Relaxed structures: amorphous SiO2/HfO2 with an oxide layer of 75% Bi and 25% B

Each slab has the added oxide between SiO2 below and HfO2 above. Learned potentials melted, quenched and relaxed it. DFT then relaxed only its middle, for up to 12 steps.

A slab (B2Bi6Hf24O108Si24), relaxed in r2SCAN:
164
Lattice="10.5 0 0 0 10.5 0 0 0 29" pbc="T T F"
O 8.869 8.301 5.05
O 10.175 5.834 5.171
O 0.759 0.532 5.308
O 6.502 7.397 5.298
O 6.655 10.052 5.3
O 6.299 2.237 5.437
O 0.396 3.266 5.353
O 8.28 4 5.452
O 0.887 8.255 5.612
Si 10.03 7.358 5.738
Si 7.415 8.677 5.695
Si 9.808 4.388 5.846
O 5.803 4.938 5.849
Si 6.811 3.659 6.043
Si 0.844 1.93 6.158
Si 6.358 0.833 6.282
Si 0.954 9.727 6.293
Si 6.037 6.415 6.493
O 2.39 1.992 6.721
O 4.859 0.7 6.998
O 2.43 9.941 6.962
O 4.779 7.23 7.135
O 7.738 0.859 7.18
O 9.678 7.114 7.301
O 7.6 8.695 7.337
O 10.159 9.803 7.315
Si 3.263 0.778 7.432
O 10.222 1.77 7.358
O 9.866 4.404 7.461
O 6.827 3.411 7.64
O 7.197 6.24 7.651
Si 9.21 0.554 7.827
Si 8.287 7.394 8.07
O 2.878 5.903 8.202
O 4.265 3.652 8.459
Si 3.914 7.117 8.478
O 1.572 3.697 8.768
Si 0.047 4.231 8.888
O 3.042 8.403 8.949
O 3.108 0.995 9.01
Si 5.875 3.419 8.987
Si 2.971 4.464 8.973
O 9.184 0.38 9.421
O 5.956 1.917 9.635
O 0.068 5.664 9.602
O 8.538 7.452 9.633
O 9.701 3.275 9.893
O 4.739 6.752 9.863
O 0.578 8.102 9.964
O 6.373 4.444 10.114
Si 9.976 6.984 10.286
Si 2.097 8.472 10.277
Si 3.162 0.644 10.571
O 3.108 4.832 10.572
O 4.629 0.068 10.925
O 2.113 9.958 10.9
Si 8.87 0.139 10.989
Si 5.948 1.013 10.981
O 7.255 0.077 11.08
Si 3.767 6.223 11.077
O 2.813 1.967 11.43
O 2.658 7.376 11.353
Si 9.79 3.045 11.484
O 9.535 9.375 11.679
O 9.411 1.491 11.804
Bi 7.253 5.56 11.834
O 9.506 6.571 11.769
O 0.745 3.504 12.054
O 5.821 1.859 12.345
O 8.552 3.826 12.266
O 4.559 5.971 12.457
Si 2.118 2.799 12.63
O 3.217 3.815 13.341
Bi 9.544 8.106 13.415
O 6.007 4.218 13.474
O 1.541 1.768 13.733
Bi 7.323 2.478 13.651
Si 4.487 4.831 13.657
O 7.964 6.31 13.953
O 7.97 9.393 13.96
O 4.36 5.576 15.079
Hf 0.882 0.947 15.376
O 0.395 9.538 15.403
O 7.741 3.666 15.729
Hf 8.215 5.662 15.777
Hf 7.499 9.293 15.808
O 7.059 0.852 15.887
O 5.793 8.392 15.946
Bi 4.637 0.662 16.047
O 8.858 7.747 16.055
O 10.165 5.363 16.17
O 2.521 1.183 16.325
O 9.933 1.81 16.355
Hf 4.661 6.874 16.663
O 3.022 7.97 16.809
Hf 8.133 2.19 17.067
O 4.941 2.414 17.149
Hf 10.342 8.734 17.126
Bi 2.949 3.371 17.316
B 0.314 5.632 17.304
O 7.009 6.034 17.366
O 8.738 9.867 17.517
O 4.117 5.243 17.929
O 1.066 4.774 18.049
O 0.196 6.872 18.004
O 4.546 10.361 18.001
O 1.185 9.871 18.17
O 8.542 3.912 18.396
Hf 3.136 8.965 18.581
O 7.331 1.248 18.696
O 4.855 7.668 18.667
O 2.494 2.167 18.985
Hf 7.793 5.9 19.237
B 9.553 3.65 19.308
O 8.161 7.818 19.306
Bi 5.219 1.327 19.494
O 10.196 2.503 19.465
Hf 8.034 9.853 19.487
Hf 1.09 0.901 19.694
Hf 4.335 6.081 19.732
O 2.518 7.37 19.71
Hf 1.154 5.959 19.776
O 9.728 4.882 20.095
O 6.166 5.208 20.109
O 2.71 4.854 20.236
O 6.165 10.009 20.236
O 2.7 10.195 20.21
O 9.838 10.197 20.197
O 0.973 0.894 21.851
O 4.477 0.889 21.85
O 7.981 0.893 21.854
O 0.977 6.145 21.863
O 4.479 6.14 21.86
O 7.984 6.142 21.858
O 4.476 3.613 22.048
O 4.482 8.862 22.045
O 7.985 8.865 22.048
O 0.98 3.617 22.059
O 7.981 3.616 22.053
O 0.981 8.864 22.051
Hf 2.729 4.731 22.346
Hf 6.229 4.73 22.34
Hf 9.731 4.734 22.347
Hf 2.731 9.979 22.33
Hf 6.233 9.98 22.334
Hf 9.732 9.984 22.337
Hf 0.978 2.142 23.441
Hf 4.477 2.142 23.436
Hf 7.979 2.144 23.441
Hf 0.981 7.398 23.446
Hf 4.482 7.396 23.44
Hf 7.983 7.396 23.441
O 2.727 0.848 23.802
O 6.228 0.849 23.807
O 9.729 0.851 23.811
O 2.731 6.103 23.817
O 6.234 6.1 23.811
O 9.73 6.104 23.821
O 2.731 3.29 23.873
O 6.226 3.29 23.863
O 9.728 3.293 23.873
O 2.734 8.545 23.864
O 6.232 8.542 23.862
O 9.732 8.547 23.868

A slab (B2Bi6Hf24O108Si24), relaxed in r2SCAN:
164
Lattice="10.5 0 0 0 10.5 0 0 0 29" pbc="T T F"
O 4.819 0.511 5.077
O 2.461 5.691 5.24
O 5.513 8.206 5.229
O 1.726 8.403 5.344
O 7.354 10.024 5.344
O 10.147 10.12 5.317
O 2.208 0.648 5.405
O 3.628 3.132 5.431
O 5.112 5.533 5.417
O 7.657 6.452 5.382
O 10.402 6.494 5.611
Si 5.764 9.775 5.672
Si 3.611 1.467 5.753
Si 3.704 4.766 5.843
Si 6.106 6.777 5.82
Si 1.202 9.896 5.823
Si 1.471 6.856 5.878
Si 8.765 9.824 6.161
Si 8.962 6.721 6.352
O 8.879 8.307 6.757
O 5.441 9.821 7.279
O 8.666 0.412 7.351
O 3.866 1.414 7.354
O 6.324 6.992 7.426
O 1.096 9.805 7.428
O 8.414 3.063 7.499
O 3.632 4.993 7.464
O 1.766 6.825 7.487
O 8.94 5.704 7.632
Si 7.987 1.631 8.148
Si 5.03 0.634 8.17
O 6.371 1.542 8.221
Si 3.048 6.274 8.308
Si 8.961 4.293 8.429
O 4.09 7.516 8.507
O 0.314 1.35 8.827
O 0.04 3.918 8.789
Si 5.617 7.254 8.901
Si 0.885 10.338 8.937
Si 0.714 2.719 9.617
O 10.496 9.175 9.64
O 4.518 0.716 9.664
O 8.429 1.33 9.672
O 2.335 2.625 9.767
O 2.743 5.691 9.775
O 6.253 8.474 9.76
O 2.161 0.05 9.936
O 8.337 4.199 9.959
O 5.382 6.039 10.045
Si 3.148 1.299 10.321
Si 3.938 5.732 10.883
O 10.488 2.902 11.066
Si 8.245 0.765 11.175
O 6.806 0.027 11.31
Si 10.369 8.963 11.259
Si 5.931 9.151 11.262
Si 8.993 3.494 11.375
O 4.306 9.342 11.442
O 4.079 4.358 11.682
O 9.513 10.345 11.666
O 3.613 1.717 11.805
Bi 7.71 6.487 11.845
O 1.475 8.786 11.768
O 3.519 6.943 11.869
O 9.593 7.707 11.86
O 8.169 2.19 11.976
Si 3.092 8.498 12.152
O 6.477 8.22 12.44
O 8.843 4.609 12.506
Si 3.919 3.073 12.699
O 5.324 2.954 13.528
O 6.679 5.8 13.616
O 3.073 8.797 13.73
O 2.726 3.188 13.759
Bi 7.09 3.893 14.361
Bi 1.052 8.393 14.45
O 1.816 6.501 14.737
Bi 6.196 10.133 14.81
O 8.28 10.202 15.189
Bi 4.819 6.512 15.374
B 1.848 5.408 15.574
Bi 3.314 2.767 15.805
O 3.154 4.927 15.854
O 6.029 4.845 16.042
O 5.9 8.418 16.041
O 5.888 1.2 16.147
O 0.789 4.798 16.137
O 1.695 0.907 16.225
O 2.087 8.938 16.266
O 10.007 8.592 16.439
Si 8.907 9.766 16.596
B 1.993 10.213 16.74
O 9.703 0.308 17.584
O 4.754 6.623 17.65
O 7.679 9.567 17.707
O 2.098 3.08 17.896
O 4.717 3.122 17.852
O 2.049 6.544 17.946
O 7.258 3.135 18.006
O 10.036 3.114 17.973
O 10.052 6.522 18.018
Hf 5.9 1.489 18.145
O 7.266 6.567 18.052
Hf 0.79 8.102 18.099
O 4.964 10.094 18.1
Hf 0.682 4.829 18.192
Hf 6.043 4.847 18.165
Hf 6.009 8.278 18.166
O 1.945 10.15 18.158
Hf 0.721 1.531 18.31
Hf 3.386 3.14 19.499
Hf 8.641 3.127 19.496
Hf 3.377 6.58 19.456
Hf 8.647 6.616 19.497
O 9.832 8.515 19.486
Hf 8.655 10.163 19.532
O 4.55 4.898 19.617
Hf 3.518 10.062 19.554
O 4.487 1.405 19.704
O 4.547 8.245 19.679
O 7.223 1.219 19.789
O 9.813 1.355 19.839
O 9.739 4.836 19.755
O 1.979 1.446 19.944
O 1.988 4.817 19.9
O 7.241 4.841 19.939
O 2.016 8.296 19.891
O 7.264 8.413 19.942
O 3.133 3.095 21.588
O 8.386 3.095 21.606
O 3.128 6.594 21.587
O 8.381 6.599 21.605
O 3.134 10.108 21.589
O 8.389 10.105 21.606
O 0.603 3.095 21.792
O 5.86 3.097 21.798
O 0.601 6.594 21.789
O 5.855 6.599 21.792
O 0.606 10.097 21.794
O 5.861 10.1 21.797
Hf 1.721 1.347 22.074
Hf 6.975 1.348 22.091
Hf 1.717 4.845 22.072
Hf 6.971 4.848 22.088
Hf 1.716 8.346 22.07
Hf 6.97 8.348 22.089
Hf 4.38 3.097 23.179
Hf 9.637 3.093 23.189
Hf 4.379 6.597 23.176
Hf 9.635 6.593 23.188
Hf 4.383 10.1 23.177
Hf 9.64 10.095 23.189
O 3.09 1.352 23.549
O 3.086 4.848 23.545
O 3.087 8.349 23.539
O 0.287 1.344 23.609
O 5.53 1.347 23.611
O 8.344 1.348 23.567
O 0.282 4.844 23.606
O 5.526 4.85 23.606
O 8.339 4.846 23.562
O 0.283 8.342 23.604
O 5.525 8.348 23.607
O 8.34 8.348 23.562

A slab (B2Bi6Hf24O108Si24), relaxed in r2SCAN:
164
Lattice="10.5 0 0 0 10.5 0 0 0 29" pbc="T T F"
O 3.032 5.545 5.025
O 3.666 2.724 5.102
O 1.016 7.548 5.059
O 8.821 7.913 5.326
O 10.329 9.98 5.25
O 6.169 8.656 5.45
O 4.324 0.111 5.486
O 1.853 0.997 5.633
O 9.912 2.078 5.746
O 6.963 6.157 5.69
Si 2.386 6.914 5.707
O 3.54 8.05 5.688
Si 10.304 8.427 5.728
Si 3.625 4.202 5.791
Si 3.38 1.358 5.953
Si 7.364 7.682 5.994
Si 4.714 9.126 6.031
Si 0.332 0.782 6.069
O 7.902 3.769 6.178
O 5.187 4.408 6.159
O 10.488 4.592 6.47
Si 6.7 4.818 6.536
Si 9.413 3.357 6.614
O 2.556 3.998 7.015
O 1.871 6.428 7.191
Si 1.29 4.928 7.426
O 10.494 8.426 7.359
O 3.558 1.579 7.56
O 7.48 7.823 7.593
O 4.841 9.188 7.632
O 0.295 0.471 7.672
O 6.757 5.049 8.147
O 9.469 2.91 8.174
Si 10.331 9.633 8.448
O 4.723 3.605 8.774
Si 4.26 2.056 8.93
O 1.011 4.45 8.934
O 8.764 9.726 8.881
Si 7.715 8.493 9.031
O 5.415 0.906 9.119
Si 5.087 9.81 9.08
Si 10.114 3.754 9.402
Si 5.779 4.682 9.411
O 6.382 9.091 9.709
O 9.243 5.053 9.755
O 0.668 9.3 9.767
O 3.757 9.408 9.908
O 4.901 5.904 10.077
O 8.223 7.404 10.074
O 3.361 1.919 10.262
O 10.265 2.7 10.59
O 6.683 4.126 10.649
Si 9.166 6.3 10.768
O 0.087 7.013 11.071
Si 0.492 8.593 11.229
Si 3.486 9.102 11.466
Si 4.567 6.208 11.666
Si 3.116 1.492 11.809
O 1.524 1.24 11.936
O 4.378 7.817 11.908
O 1.985 8.675 11.858
Si 0.394 2.407 12.057
Si 7.086 4.742 12.133
O 8.413 5.716 12.066
O 3.824 0.046 12.204
O 3.292 5.346 12.184
O 9.91 9.303 12.155
Bi 8.416 0.199 12.422
O 1.14 3.77 12.526
O 5.874 5.787 12.521
O 3.527 2.737 12.768
O 9.713 1.803 12.966
Si 2.653 4.121 13.076
O 7.289 3.669 13.256
O 8.114 10.215 14.352
O 2.535 4.508 14.62
Bi 3.166 8.699 14.998
Bi 8.319 2.723 15.075
Bi 7.229 6.1 15.331
O 10.218 3.404 15.531
O 1.322 9.233 15.547
O 5.18 6.394 15.585
O 3.526 10.461 16.094
Hf 1.321 4.189 16.204
O 5.861 10.152 16.246
O 7.162 4.213 16.29
Hf 7.921 10.107 16.352
O 0.443 5.953 16.463
O 9.906 0.262 16.61
O 2.228 2.28 16.631
B 4.757 0.279 16.687
O 7.51 7.766 16.667
Hf 1.325 0.413 16.849
B 4.664 6.721 16.779
O 3.456 7.44 16.789
O 7.555 1.533 16.915
Bi 10.446 7.596 17.585
O 4.69 1.192 17.734
O 5.202 6.527 18.036
Hf 6.8 2.864 18.185
O 2.023 4.296 18.214
O 2.005 9.48 18.27
O 8.21 9.485 18.3
O 4.963 3.766 18.439
Hf 3.191 2.577 18.527
O 8.47 3.754 18.6
Hf 6.97 7.894 18.739
O 5.146 9.008 18.691
O 1.27 1.418 18.791
O 8.886 6.758 18.856
Hf 3.349 7.939 18.873
O 1.41 6.988 19.031
O 6.619 1.392 19.607
Bi 8.686 0.311 19.915
Hf 5.183 0.086 19.971
Hf 8.523 5.12 19.989
Hf 1.743 5.235 19.992
Hf 5.136 5.154 19.98
O 3.502 1.239 20.064
O 6.738 6.44 20.094
Hf 1.737 10.482 20.051
O 3.547 6.44 20.164
O 3.319 3.921 20.452
O 6.786 3.977 20.51
O 10.424 4.457 20.473
O 3.345 9.204 20.512
O 6.977 9.337 20.483
O 10.466 9.54 20.464
O 5.145 5.223 22.148
O 5.147 10.478 22.146
O 1.636 5.224 22.152
O 8.641 5.223 22.152
O 1.639 10.476 22.152
O 8.65 10.472 22.155
O 1.64 2.699 22.34
O 5.143 2.702 22.341
O 8.64 2.695 22.341
O 8.65 7.948 22.343
O 1.644 7.951 22.343
O 5.148 7.953 22.331
Hf 3.391 3.819 22.634
Hf 6.894 3.82 22.635
Hf 10.389 3.818 22.634
Hf 3.397 9.071 22.63
Hf 6.901 9.071 22.63
Hf 10.397 9.071 22.641
Hf 1.642 1.235 23.733
Hf 5.144 1.236 23.73
Hf 8.643 1.234 23.736
Hf 1.641 6.485 23.732
Hf 5.144 6.488 23.725
Hf 8.643 6.483 23.733
O 3.392 5.199 24.098
O 6.894 5.197 24.104
O 10.391 5.194 24.104
O 3.398 10.447 24.097
O 6.895 10.447 24.099
O 10.397 10.446 24.113
O 3.392 2.388 24.16
O 6.892 2.388 24.165
O 10.391 2.386 24.161
O 3.397 7.638 24.155
O 6.892 7.639 24.155
O 10.394 7.636 24.168

A slab (B2Bi6Hf24O108Si24), relaxed in r2SCAN:
164
Lattice="10.5 0 0 0 10.5 0 0 0 30" pbc="T T F"
O 9.397 2.346 5.477
O 0.727 4.237 5.511
O 8.346 4.826 5.484
O 1.41 1.772 5.947
Si 9.644 3.925 5.879
O 10.32 10.194 5.968
O 6.551 6.678 6.091
O 3.377 3.662 6.155
Si 10.37 1.303 6.263
Si 1.814 3.294 6.357
O 2.364 9.515 6.472
Si 7.235 5.285 6.601
O 6.019 4.172 6.746
O 4.699 8.564 6.696
Si 0.819 9.331 6.923
O 4.219 6.012 7.016
Si 4.443 4.417 7.138
Si 5.361 7.169 7.083
O 0.429 7.787 7.251
O 9.6 4.135 7.466
Si 3.451 9.07 7.6
O 9.992 1.498 7.845
O 1.483 3.366 7.955
O 7.773 5.666 8.11
O 2.749 7.837 8.438
O 0.869 9.965 8.423
Si 0.24 4.218 8.585
Si 1.226 7.245 8.6
O 5.928 7.349 8.611
O 4.053 10.207 8.603
O 4.112 3.984 8.663
O 0.948 5.666 8.696
Si 10.428 0.563 9.098
Si 7.203 6.502 9.354
O 6.369 0.46 9.586
O 8.996 0.07 9.654
Si 4.778 0.359 9.878
O 9.836 3.987 9.916
O 4.19 1.83 10.094
Si 3.755 3.372 10.095
O 8.05 7.637 10.094
O 0.815 7.673 10.139
O 0.651 1.351 10.29
Si 7.729 0.768 10.392
O 7.261 5.13 10.364
O 2.17 3.48 10.494
O 7.87 2.394 10.585
Si 8.375 3.965 10.681
O 4.542 4.21 11.22
O 4.546 9.973 11.204
Si 1.321 2.389 11.339
Si 1.113 7.709 11.727
O 7.707 10.472 11.828
O 2.459 8.588 11.994
O 2.35 1.554 12.239
O 8.724 4.26 12.249
Bi 8.028 8.304 12.157
O 0.255 3.039 12.352
O 10.237 8.268 12.44
O 1.428 6.313 12.534
Si 3.84 9.296 12.479
Si 4.56 4.337 12.825
B 9.764 3.765 12.986
O 4.997 8.298 13.084
O 5.3 5.748 13.188
O 5.305 3.027 13.406
O 3.053 4.483 13.434
O 0.827 0.004 13.708
Si 2.228 0.851 13.695
O 3.477 10.298 13.693
Bi 8.836 1.047 13.791
Si 2.193 5.783 13.884
Si 4.85 7.02 14.088
O 8.522 9.43 14.089
O 9.727 3.814 14.328
O 3.264 6.904 14.453
Si 6.084 2.91 14.845
O 7.181 1.701 14.905
O 2.312 1.936 14.857
Bi 10.394 8.975 14.852
O 6.77 4.351 15.036
O 1.207 5.581 15.124
O 5.669 7.107 15.489
O 8.908 6.413 15.685
O 9.726 0.419 15.771
O 5.04 2.635 16.037
Hf 10.105 4.839 16.025
Hf 7.125 5.753 16.348
Bi 1.873 1.85 16.894
O 0.013 2.956 16.851
O 8.269 4.286 17.207
O 4.521 9.175 17.175
Bi 8.788 1.719 17.267
O 2.772 3.735 17.438
O 5.294 5.237 17.409
Hf 4.531 7.221 17.503
Hf 4.846 3.255 17.87
O 0.021 5.417 18.261
O 7.461 6.614 18.339
O 6.258 1.676 18.418
O 2.834 6.725 18.384
O 3.704 1.51 18.514
O 10.192 0.664 18.68
Bi 10.393 8.881 18.688
Hf 4.982 10.231 18.814
Hf 1.866 4.953 19.051
Hf 8.67 5.095 19.119
O 5.112 7.685 19.301
O 8.777 3.125 19.654
O 6.642 9.705 19.721
O 1.339 3.131 19.825
O 6.175 3.941 19.8
O 3.858 3.963 19.831
O 8.908 8.488 19.948
O 3.598 9.64 20.035
O 1.29 8.515 20.069
B 5.047 4.625 20.248
Hf 7.109 7.747 20.156
Hf 6.9 1.969 20.318
Hf 3.053 7.738 20.343
Hf 10.28 1.839 20.377
Hf 3.087 1.95 20.396
O 1.85 5.939 20.736
O 5.032 1.262 20.805
O 8.299 6.011 20.799
O 1.502 0.845 20.866
O 8.519 0.928 20.883
O 5.011 5.803 20.86
O 3.273 2.123 22.477
O 6.774 2.125 22.478
O 10.267 2.127 22.479
O 3.273 7.375 22.489
O 6.774 7.377 22.491
O 10.266 7.379 22.492
O 3.276 4.85 22.681
O 6.777 4.85 22.683
O 10.276 4.852 22.685
O 3.275 10.097 22.675
O 6.776 10.097 22.678
O 10.274 10.099 22.678
Hf 1.525 0.713 22.96
Hf 5.027 0.712 22.96
Hf 8.524 0.715 22.963
Hf 1.525 5.965 22.974
Hf 5.027 5.964 22.974
Hf 8.525 5.968 22.978
Hf 3.276 3.375 24.063
Hf 6.776 3.374 24.066
Hf 10.275 3.376 24.067
Hf 3.275 8.63 24.07
Hf 6.775 8.63 24.072
Hf 10.274 8.632 24.073
O 1.524 2.082 24.431
O 5.025 2.081 24.433
O 8.524 2.082 24.438
O 1.522 7.336 24.445
O 5.024 7.335 24.446
O 1.529 4.522 24.497
O 5.026 4.521 24.496
O 8.527 4.523 24.498
O 8.522 7.336 24.453
O 1.526 9.777 24.491
O 5.024 9.777 24.492
O 8.525 9.779 24.494

A slab (B2Bi6Hf24O108Si24), relaxed in r2SCAN:
164
Lattice="10.5 0 0 0 10.5 0 0 0 30" pbc="T T F"
O 9.19 0.723 5.512
O 6.332 1.3 5.492
O 3.861 0.31 5.655
O 1.359 10.039 5.738
O 3.289 8.157 5.919
O 3.444 5.372 6.071
Si 7.74 1.018 6.266
Si 4.929 1.329 6.346
Si 2.856 9.693 6.301
Si 10.483 0.13 6.384
O 4.402 2.863 6.426
Si 3.821 6.833 6.698
O 5.456 6.79 6.715
Si 3.469 4.04 7.021
O 7.414 4.981 6.985
O 7.447 10.14 7.048
O 1.947 3.514 7.071
O 8.003 7.577 7.081
O 9.841 3.925 7.219
O 0.426 1.409 7.254
O 7.867 2.301 7.253
O 9.927 9.384 7.257
Si 6.879 6.454 7.41
Si 0.567 2.962 7.645
Si 8.284 3.799 7.68
Si 8.409 9.022 7.686
O 5.157 0.792 7.879
O 3.045 9.826 7.931
O 3.082 6.84 8.176
O 3.98 4.497 8.526
O 5.314 8.679 8.699
Si 4.472 10.071 8.705
O 6.716 6.516 9.029
O 0.556 2.949 9.263
O 8.104 3.951 9.272
Si 3.302 5.743 9.338
O 8.279 9.181 9.278
Si 5.651 7.467 9.809
O 1.926 5.212 10.018
O 4.295 0.111 10.226
Si 9.603 9.206 10.229
O 4.38 6.519 10.288
O 0.113 10.33 10.261
Si 0.962 3.959 10.466
Si 8.59 3.654 10.765
O 9.692 7.79 10.969
O 9.999 4.415 11.053
O 6.272 8.073 11.168
O 8.548 2.083 11.285
O 1.776 3.169 11.591
Si 4.644 0.572 11.741
O 5.981 1.501 11.793
O 7.308 4.014 11.769
Si 7.252 2.375 12.283
O 3.466 1.406 12.444
O 1.147 6.811 12.535
Si 10.175 7.479 12.516
O 4.822 9.713 12.623
Si 2.032 2.073 12.746
Si 5.979 8.568 12.689
O 0.882 0.954 12.805
O 9.111 6.512 13.205
O 10.196 8.973 13.198
O 5.519 7.206 13.515
O 7.239 9.158 13.451
Si 0.192 10.403 13.812
O 7.418 2.454 13.86
Bi 7.486 5.452 14.004
O 2.09 2.923 14.132
Bi 2.244 6.113 14.153
O 9.361 0.514 14.479
B 4.967 7.126 14.804
O 1.349 9.989 14.894
B 1.055 3.402 14.953
O 0.891 4.769 15.016
O 4.199 8.093 15.269
O 8.763 4.435 15.382
O 5.165 5.889 15.412
O 1.178 7.353 15.433
Bi 8.085 9.106 15.428
O 0.258 2.566 15.642
O 7.908 6.936 15.61
Bi 8.637 2.265 15.666
Si 1.23 8.856 16.065
Bi 4.35 10.133 16.117
Bi 9.634 6.029 16.561
O 6.194 3.811 16.701
Si 4.976 4.883 16.722
O 6.275 9.381 16.693
O 3.45 4.349 16.803
O 10.285 8.946 16.804
O 2.596 9.127 16.917
O 5.281 5.544 18.196
O 4.389 0.069 18.286
O 8.481 5.105 18.381
O 1.049 5.04 18.494
O 8.295 10.307 18.499
O 1.159 2.544 18.635
O 8.308 2.591 18.607
O 8.244 7.789 18.559
Hf 2.804 3.784 18.685
O 1.231 7.778 18.735
O 4.726 8.051 18.745
O 1.198 10.296 18.726
O 4.715 2.859 18.762
Hf 6.589 3.83 18.797
Hf 6.576 9.069 18.776
Hf 10.001 9.128 18.938
Hf 2.905 9.112 19.028
Hf 10.01 3.802 19.104
O 3.121 5.305 19.963
O 6.371 0.042 20.139
Hf 8.194 1.139 20.093
Hf 4.674 1.287 20.068
Hf 1.27 6.39 20.118
Hf 8.269 6.445 20.118
Hf 4.83 6.516 20.054
Hf 1.231 1.164 20.17
O 6.566 5.252 20.273
O 9.92 0.04 20.434
O 3.032 0.039 20.464
O 6.527 2.527 20.524
O 2.917 2.57 20.527
O 9.979 5.245 20.49
O 6.56 7.796 20.533
O 9.975 2.518 20.626
O 2.992 7.733 20.612
O 9.953 7.786 20.563
O 1.241 1.386 22.24
O 4.737 1.387 22.242
O 8.24 1.386 22.241
O 1.241 6.637 22.244
O 4.738 6.636 22.245
O 8.237 6.638 22.245
O 1.238 3.908 22.433
O 4.739 3.909 22.437
O 8.239 3.909 22.436
O 1.238 9.158 22.435
O 4.742 9.161 22.434
O 8.238 9.158 22.438
Hf 2.988 2.79 22.725
Hf 6.488 2.791 22.726
Hf 9.989 2.79 22.725
Hf 2.99 8.041 22.728
Hf 6.487 8.039 22.731
Hf 9.989 8.04 22.73
Hf 1.239 0.125 23.822
Hf 4.74 0.125 23.823
Hf 8.239 0.124 23.824
Hf 1.239 5.374 23.823
Hf 4.738 5.374 23.826
Hf 8.239 5.374 23.824
O 2.987 1.414 24.198
O 6.49 1.409 24.193
O 9.989 1.41 24.194
O 2.988 6.665 24.201
O 6.486 6.66 24.201
O 9.989 6.661 24.198
O 2.986 4.223 24.252
O 6.49 4.219 24.255
O 9.989 4.221 24.253
O 2.99 9.475 24.251
O 6.488 9.468 24.26
O 9.989 9.471 24.256

A slab (B2Bi6Hf24O108Si24), relaxed in r2SCAN:
164
Lattice="10.5 0 0 0 10.5 0 0 0 29" pbc="T T F"
O 3.067 4.83 5.06
O 4.667 7.1 5.128
O 5.625 4.54 5.18
O 2.52 8.545 5.255
O 5.421 1.825 5.441
O 1.335 2.779 5.47
O 0.708 10.421 5.512
Si 4.436 5.567 5.574
O 0.04 7.7 5.59
O 4.965 9.688 5.573
O 9.241 5.176 5.7
O 7.597 3.036 5.939
Si 4.02 8.399 5.864
O 3.071 0.876 5.961
Si 5.995 3.208 6.045
Si 1.106 8.886 5.972
Si 1.522 1.25 6.075
Si 2.011 4.146 6.102
Si 4.64 0.647 6.206
Si 10.241 6.297 6.368
O 1.077 5.396 6.556
Si 8.636 4.002 6.67
O 4.352 5.691 7.195
O 9.753 3.099 7.411
O 2.792 3.655 7.455
O 3.855 8.33 7.494
O 1.115 1.322 7.62
O 5.402 3.393 7.569
O 1.316 8.785 7.599
O 5.012 0.699 7.79
O 7.817 4.798 7.826
O 9.558 6.74 7.787
Si 4.153 4.334 8.054
Si 10.461 2.067 8.428
Si 2.661 8.774 8.516
Si 8.626 5.834 8.756
O 9.575 0.973 9.227
O 3.307 10.085 9.196
Si 4.891 10.421 9.213
O 7.348 6.784 9.308
O 0.727 3.066 9.512
O 5.817 9.064 9.475
O 4.437 4.152 9.63
O 9.411 5.072 9.884
O 4.581 6.779 9.896
O 1.986 8.123 9.859
Si 6.055 7.522 9.994
Bi 6.179 2.874 10.176
O 5.247 1.021 10.31
O 2.43 5.04 10.68
Si 9.389 0.416 10.765
Si 1.481 3.68 10.825
O 9.143 9.301 10.847
Si 3.644 6.067 11.077
O 8.007 1.189 11.188
O 2.232 2.395 11.492
Si 9.467 5.082 11.514
Si 2.012 8.534 11.463
O 6.377 7.478 11.613
O 0.129 0.85 11.701
O 2.435 10.09 11.773
O 0.372 4.331 11.851
O 9.297 6.651 11.876
O 3.002 7.329 11.955
O 8.292 4.149 12.054
Si 9.489 8.254 12.104
Si 1.692 1.009 12.227
O 4.725 5.498 12.177
O 0.602 8.359 12.23
O 6.312 2.439 12.278
B 7.375 1.577 12.374
Si 5.802 6.536 12.859
O 8.573 8.718 13.355
Bi 6.606 9.558 13.423
O 7.764 1.085 13.571
O 6.894 5.759 13.727
O 1.867 1.284 13.791
O 5.259 7.636 13.938
Bi 7.716 3.826 14.083
Bi 1.727 5.379 14.507
O 9.656 4.353 14.762
O 0.85 9.638 15.075
O 1.161 7.261 15.151
O 3.832 5.245 15.347
O 3.933 10.146 15.403
B 0.477 8.391 15.454
O 6.588 9.723 15.508
Hf 2.175 0.562 15.666
Bi 9.146 0.334 16.033
Bi 5.54 6.465 15.955
O 1.45 4.348 16.273
O 9.844 8.354 16.272
Si 5.169 9.747 16.351
O 8.283 2.406 16.524
O 0.319 1.698 16.554
Hf 9.977 3.699 16.669
O 2.904 2.099 16.765
O 4.946 8.261 17.041
O 5.495 3.139 17.14
Hf 3.706 3.946 17.056
O 9.03 5.365 17.472
O 5.322 0.341 17.555
O 1.77 10.389 17.678
O 4.572 5.767 17.805
Hf 9.943 7.2 17.899
O 8.169 0.114 17.962
Hf 6.889 2.034 18.017
O 1.292 6.577 18.077
Hf 1.543 1.957 18.469
O 0.253 3.564 18.605
O 8.058 7.502 18.614
O 2.756 3.696 18.825
O 7.607 3.486 19.061
Hf 4.683 7.168 19.227
O 10.122 8.776 19.284
Hf 1.423 5.153 19.416
Hf 8.08 5.325 19.402
O 3.37 8.838 19.433
Hf 8.02 9.321 19.473
Hf 1.402 9.677 19.492
Hf 4.713 10.394 19.468
O 6.049 8.827 19.57
O 0.255 0.913 19.661
O 2.972 0.969 19.847
O 6.453 0.989 19.856
O 9.995 6.003 19.915
O 3.072 6.242 20.006
O 6.36 6.168 19.956
O 1.288 4.946 21.556
O 4.785 4.944 21.557
O 8.285 4.946 21.555
O 1.287 10.197 21.554
O 4.785 10.195 21.555
O 8.287 10.196 21.553
O 1.288 2.223 21.749
O 4.787 2.223 21.75
O 8.286 2.222 21.748
O 1.288 7.473 21.749
O 8.288 7.472 21.748
O 4.787 7.471 21.752
Hf 3.037 1.11 22.039
Hf 6.536 1.109 22.038
Hf 10.037 1.11 22.037
Hf 3.036 6.359 22.041
Hf 6.537 6.358 22.04
Hf 10.037 6.359 22.04
Hf 1.288 3.695 23.138
Hf 4.787 3.694 23.14
Hf 8.287 3.694 23.139
Hf 1.287 8.946 23.139
Hf 4.788 8.945 23.14
Hf 8.288 8.945 23.136
O 3.034 4.989 23.515
O 6.536 4.99 23.515
O 10.037 4.988 23.512
O 3.035 10.24 23.513
O 6.538 10.24 23.512
O 10.035 10.239 23.51
O 3.038 2.547 23.563
O 6.537 2.549 23.563
O 10.036 2.547 23.562
O 3.037 7.798 23.565
O 6.538 7.8 23.562
O 10.037 7.798 23.564
